Relaxed crystal structures

RbCr3O8 (P-3m1), relaxed in r2SCAN:
{"group": "P-3m1", "cell": {"a": 5.397, "c": 7.544}, "sites": [["Rb", "1a", 0, 0, 0], ["Cr", "1b", 0, 0, 0.5], ["Cr", "2d", "1/3", "2/3", 0.2781], ["O", "2d", "1/3", "2/3", 0.0661], ["O", "6i", 0.1657, 0.8343, 0.3477]]}

RbMo3O8 (P-3m1), relaxed in r2SCAN:
{"group": "P-3m1", "cell": {"a": 5.788, "c": 7.48}, "sites": [["Rb", "1a", 0, 0, 0], ["Mo", "1b", 0, 0, 0.5], ["Mo", "2d", "1/3", "2/3", 0.2623], ["O", "2d", "1/3", "2/3", 0.0315], ["O", "6i", 0.1645, 0.8355, 0.3398]]}

CsVMo2O8 (P-3m1), relaxed in r2SCAN:
{"group": "P-3m1", "cell": {"a": 5.704, "c": 8.007}, "sites": [["Cs", "1a", 0, 0, 0], ["V", "1b", 0, 0, 0.5], ["Mo", "2d", "1/3", "2/3", 0.2883], ["O", "2d", "1/3", "2/3", 0.0727], ["O", "6i", 0.162, 0.838, 0.3581]]}

RbW3O8 (P-3m1), relaxed in r2SCAN:
{"group": "P-3m1", "cell": {"a": 5.807, "c": 7.442}, "sites": [["Rb", "1a", 0, 0, 0], ["W", "1b", 0, 0, 0.5], ["W", "2d", "1/3", "2/3", 0.2627], ["O", "2d", "1/3", "2/3", 0.0281], ["O", "6i", 0.1642, 0.8358, 0.3425]]}

BaV2ReO8 (P-3m1), relaxed in r2SCAN:
{"group": "P-3m1", "cell": {"a": 5.537, "c": 7.179}, "sites": [["Ba", "1a", 0, 0, 0], ["Re", "1b", 0, 0, 0.5], ["V", "2d", "1/3", "2/3", 0.257], ["O", "2d", "1/3", "2/3", 0.0271], ["O", "6i", 0.1615, 0.8385, 0.3322]]}

RbFeMo2O8 (P-3m1), relaxed in r2SCAN:
{"group": "P-3m1", "cell": {"a": 5.7, "c": 7.459}, "sites": [["Rb", "1a", 0, 0, 0], ["Fe", "1b", 0, 0, 0.5], ["Mo", "2d", "1/3", "2/3", 0.2677], ["O", "2d", "1/3", "2/3", 0.0368], ["O", "6i", 0.162, 0.838, 0.3419]]}

RbMo3O8 (P-3m1), relaxed in HSE06:
{"group": "P-3m1", "cell": {"a": 5.789, "c": 7.728}, "sites": [["Rb", "1a", 0, 0, 0], ["Mo", "1b", 0, 0, 0.5], ["Mo", "2d", "1/3", "2/3", 0.2709], ["O", "2d", "1/3", "2/3", 0.0497], ["O", "6i", 0.1657, 0.8343, 0.3437]]}

RbMo3O6S2 (C2/m), relaxed in r2SCAN:
{"group": "C2/m", "cell": {"a": 9.916, "b": 5.808, "c": 9.614, "beta": 93.03}, "sites": [["Rb", "2a", 0, 0, 0], ["Mo", "2c", 0, 0, 0.5], ["Mo", "4i", 0.3493, 0, 0.6798], ["O", "4i", 0.1862, 0, 0.594], ["O", "8j", 0.0629, 0.247, 0.3688], ["S", "4i", 0.3293, 0, 0.9048]]}

RbOsV2O8 (C2/m), relaxed in r2SCAN:
{"group": "C2/m", "cell": {"a": 8.944, "b": 5.611, "c": 8.026, "beta": 93.9}, "sites": [["Rb", "2a", 0, 0, 0], ["Os", "2c", 0, 0, 0.5], ["V", "4i", 0.3668, 0, 0.6998], ["O", "4i", 0.2108, 0, 0.5601], ["O", "4i", 0.3217, 0, 0.8911], ["O", "8j", 0.0292, 0.2399, 0.3326]]}

RbV2SbO8 (C2/m), no spin, relaxed in r2SCAN:
{"group": "C2/m", "cell": {"a": 8.812, "b": 5.634, "c": 8.118, "beta": 94.55}, "sites": [["Rb", "2a", 0, 0, 0], ["Sb", "2c", 0, 0, 0.5], ["V", "4i", 0.373, 0, 0.6957], ["O", "4i", 0.2226, 0, 0.5471], ["O", "4i", 0.3192, 0, 0.8806], ["O", "8j", 0.0175, 0.242, 0.3274]]}
